Relaxed structures from a DFT study of the Σ83 (735)[11-2] symmetric tilt grain boundary in bcc Mo

They can include metastable forms and reference structures, such as a clean host or a free molecule. Learned potentials proposed many of the starting structures, and made any amorphous part.

The cleaved cell (Mo144), relaxed in r2SCAN under constraints:
144
Lattice="7.7178 0 0 -1.2863 11.7187 0 0 0 38.3727" pbc="T T F"
Mo 0.654 1.075 6.586
Mo 5.757 0.892 7.242
Mo 5.682 10.265 7.401
Mo -0.782 7.871 7.6
Mo 0.517 5.408 7.776
Mo 1.76 2.993 7.864
Mo 3.139 0.609 7.984
Mo 3.149 9.951 8.171
Mo 4.42 7.577 8.336
Mo 5.691 5.167 8.518
Mo 6.95 2.77 8.601
Mo 0.56 0.344 8.835
Mo 0.546 9.657 8.93
Mo 1.848 7.285 9.087
Mo 3.135 4.921 9.247
Mo 4.375 2.549 9.372
Mo 5.677 0.122 9.637
Mo 5.676 9.431 9.832
Mo -0.766 7.033 9.965
Mo 0.539 4.65 10.143
Mo 1.819 2.253 10.321
Mo 1.83 11.554 10.489
Mo 3.109 9.152 10.663
Mo 4.385 6.745 10.839
Mo 5.675 4.35 11.004
Mo 6.95 1.959 11.2
Mo -0.755 11.262 11.415
Mo 0.542 8.867 11.521
Mo 1.812 6.464 11.694
Mo 3.096 4.062 11.877
Mo 4.384 1.669 12.052
Mo 4.383 10.974 12.269
Mo 5.675 8.561 12.418
Mo 6.965 6.171 12.587
Mo 0.533 3.773 12.765
Mo 1.825 1.377 12.935
Mo 1.835 10.689 13.107
Mo 3.101 8.289 13.284
Mo 4.378 5.9 13.458
Mo 5.654 3.497 13.644
Mo 6.945 1.09 13.8
Mo -0.755 10.405 13.951
Mo 0.547 8.002 14.115
Mo 1.834 5.6 14.302
Mo 3.108 3.215 14.502
Mo 4.383 0.809 14.696
Mo 4.378 10.106 14.852
Mo 5.658 7.712 14.997
Mo 6.95 5.322 15.148
Mo 0.529 2.933 15.323
Mo 1.832 0.533 15.46
Mo 1.852 9.822 15.706
Mo 3.116 7.431 15.917
Mo 4.363 5.041 16.111
Mo 5.63 2.623 16.248
Mo 6.932 0.232 16.362
Mo -0.739 9.533 16.489
Mo 0.564 7.16 16.625
Mo 1.896 4.699 16.949
Mo 3.128 2.361 17.209
Mo 3.112 11.665 17.35
Mo 4.398 9.273 17.505
Mo 5.659 6.872 17.597
Mo 6.915 4.474 17.665
Mo 0.53 2.146 17.78
Mo 0.538 11.454 17.86
Mo 2.005 8.903 18.447
Mo 3.21 6.537 18.684
Mo 4.442 4.15 18.839
Mo 5.731 1.766 18.855
Mo 0.616 6.196 18.939
Mo -0.647 8.677 18.947
Mo 5.768 11.108 18.877
Mo 0.786 1.443 20.141
Mo 0.778 10.73 20.134
Mo 7.225 3.842 20.189
Mo 5.858 6.187 20.246
Mo 4.579 8.56 20.264
Mo 3.396 10.977 20.425
Mo 3.426 1.727 20.55
Mo 2.196 4.136 20.652
Mo 0.757 6.629 21.298
Mo -0.578 8.942 21.49
Mo 5.878 1.999 21.622
Mo 5.858 11.322 21.555
Mo 4.598 4.385 21.739
Mo 3.341 6.793 21.918
Mo 2.123 9.176 22.138
Mo 0.791 2.317 22.54
Mo 0.787 11.641 22.459
Mo 7.201 4.698 22.671
Mo 5.85 7.075 22.855
Mo 4.574 9.485 23.005
Mo 4.6 0.187 23.156
Mo 3.327 2.602 23.298
Mo 2.064 4.966 23.51
Mo 0.768 7.366 23.756
Mo -0.531 9.768 23.947
Mo 7.177 0.46 24.08
Mo 5.893 2.849 24.213
Mo 4.611 5.252 24.37
Mo 3.326 7.65 24.577
Mo 2.055 10.051 24.772
Mo 2.053 0.75 24.947
Mo 0.761 3.154 25.082
Mo -0.535 5.542 25.263
Mo 5.89 7.937 25.446
Mo 4.602 10.34 25.602
Mo 4.607 1.039 25.769
Mo 3.332 3.43 25.952
Mo 2.054 5.819 26.144
Mo 0.76 8.22 26.31
Mo -0.531 10.633 26.507
Mo 7.182 1.315 26.655
Mo 5.893 3.711 26.805
Mo 4.609 6.127 27
Mo 3.33 8.522 27.193
Mo 2.038 10.922 27.372
Mo 2.038 1.604 27.545
Mo 0.747 4.011 27.683
Mo -0.535 6.402 27.866
Mo 5.897 8.814 28.081
Mo 4.609 11.221 28.237
Mo 4.616 1.896 28.38
Mo 3.317 4.282 28.581
Mo 2.036 6.694 28.764
Mo 0.769 9.1 28.924
Mo -0.541 11.497 29.137
Mo 7.204 2.154 29.288
Mo 5.897 4.573 29.385
Mo 4.602 6.98 29.664
Mo 3.338 9.335 29.804
Mo 3.342 0.02 29.927
Mo 2.061 2.437 30.072
Mo 0.746 4.816 30.313
Mo -0.519 7.183 30.411
Mo 5.923 9.61 30.514
Mo 5.877 0.289 30.652
Mo 4.635 2.696 30.858
Mo 3.366 5.055 31.003
Mo 2.022 7.461 31.143
Mo 0.765 9.831 31.243
Mo 7.066 3.131 31.65
Mo 5.952 5.319 31.787
